Relaxed surfaces of LiTiS2 (P-3m1)

Miller indices refer to the conventional cell with roughly a = 3.5 Å, c = 6.2 Å. A slab's termination, or an adsorbate's site, needn't be the most stable one. Unless it was free, the lattice is the bulk crystal's, which may come from another functional.

A (01-12) slab (5 Li, 10 S and 5 Ti atoms, net moment 4.5 μB), relaxed in r2SCAN:
20
Lattice="3.4794 0 0 0 8.6162 0 0 0 23.9057" pbc="T T F"
S 1.74 1.656 7.309
Li 1.74 4.418 7.836
S 1.74 6.924 7.783
Ti 0 0.059 7.889
S 0 3.836 9.48
Li 0 6.381 9.735
Ti 1.74 2.06 9.756
S 0 0.344 10.19
S 1.74 5.937 11.662
Ti 0 4.215 11.953
Li 1.74 8.523 11.953
S 1.74 2.494 12.244
S 0 8.086 13.716
Li 0 2.049 14.171
Ti 1.74 6.37 14.15
S 0 4.594 14.426
Ti 0 8.371 16.017
S 1.74 1.506 16.123
Li 1.74 4.012 16.069
S 1.74 6.774 16.597

A (01-11) slab (8 Li, 16 S and 8 Ti atoms, net moment 2.7 μB), relaxed in r2SCAN:
32
Lattice="6.9587 0 0 -1.7397 6.8557 0 0 0 25.5263" pbc="T T F"
Li 0.028 3.029 7.834
S 3.466 5.284 8.342
S -0.008 5.325 8.368
S 1.717 1.676 8.914
S 5.218 1.76 8.929
Ti 3.551 0.022 9.01
Ti 5.115 6.845 9.033
Li 1.82 4.042 9.865
Li 5.146 4.075 9.917
S 1.747 6.476 11.265
S 5.203 6.455 11.287
Ti 1.724 1.405 11.522
Ti 5.236 1.423 11.566
S 0.001 3.125 11.606
S 3.473 3.12 11.631
Li 0.026 5.411 12.748
Li 3.454 5.418 12.779
S 5.218 0.848 13.92
S 1.746 0.853 13.896
Ti -0.017 2.55 13.96
Ti 3.495 2.568 14.004
S 5.235 4.374 14.239
S 1.732 4.353 14.261
Li -1.666 6.753 15.61
Li 1.659 6.787 15.661
Ti 1.668 3.951 16.516
Ti 5.323 3.984 16.493
S 0.001 2.213 16.597
S 3.502 2.297 16.612
S 0.013 5.545 17.184
S 3.487 5.504 17.159
Li 5.191 0.944 17.692

A (01-13) slab (14 Li, 28 S and 14 Ti atoms, net moment 8.4 μB), relaxed in r2SCAN:
56
Lattice="6.9587 0 0 -1.7397 10.9378 0 0 0 26.5751" pbc="T T F"
Li 0.019 1.326 7.483
S 1.74 9.919 7.51
S 5.222 9.919 7.589
Ti 0.04 8.513 8.464
Ti 3.442 8.516 8.465
S 1.743 6.781 8.732
S 5.219 6.8 8.685
S 1.725 1.683 9.183
S 5.241 1.679 9.162
Li 1.79 4.386 9.28
Li 5.167 4.438 9.273
Ti 1.743 10.903 9.749
Ti 0.005 0.102 9.97
S 0.01 9.337 10.619
S 3.473 9.335 10.623
Li 3.522 6.659 10.742
Li -0.037 6.708 10.763
S -0.005 4.179 10.911
S 3.478 4.115 10.971
Ti 5.332 2.425 11.507
Ti 1.616 2.462 11.546
S 3.48 0.894 12.119
S -0.002 0.803 12.28
Li 5.163 9.178 12.516
Li 1.788 9.26 12.507
S 1.738 6.635 12.696
S 5.22 6.648 12.679
Ti 0 4.981 13.288
Ti 3.479 4.981 13.288
S 1.738 3.314 13.896
S 5.22 3.327 13.879
Li 5.171 0.701 14.068
Li 1.795 0.784 14.059
S 0.002 9.158 14.296
S 3.479 9.067 14.456
Ti 5.343 7.499 15.029
Ti 1.627 7.537 15.068
S 3.481 5.846 15.604
S 0.005 5.782 15.664
Li 0.037 3.253 15.812
Li 3.436 3.303 15.833
S -0.01 0.624 15.956
S 3.486 0.626 15.952
Ti -0.005 9.859 16.605
Ti 3.476 9.996 16.826
Li 1.791 5.523 17.302
Li 5.169 5.575 17.295
S 1.717 8.282 17.413
S 5.234 8.278 17.392
S 5.216 3.18 17.843
S 1.74 3.161 17.89
Ti -0.04 1.448 18.111
Ti 3.517 1.445 18.11
S 1.737 0.043 18.986
S 5.219 0.042 19.065
Li -0.019 8.636 19.092

A (10-10) slab (4 Li, 8 S and 4 Ti atoms, net moment 0.8 μB), relaxed in r2SCAN:
16
Lattice="3.4794 0 0 0 6.158 0 0 0 25.7485" pbc="T T F"
S 0 4.818 7.439
Li 1.74 3.12 8.347
Ti 1.74 5.967 8.64
S 0 1.434 9.273
S 1.74 4.648 10.509
Li 0 3.026 11.363
Ti 0 6.157 11.506
S 1.74 1.501 12.344
S 0 4.657 13.404
Ti 1.74 0.001 14.242
Li 1.74 3.132 14.386
S 0 1.51 15.239
S 1.74 4.724 16.476
Ti 0 0.191 17.109
Li 0 3.038 17.402
S 1.74 1.34 18.309
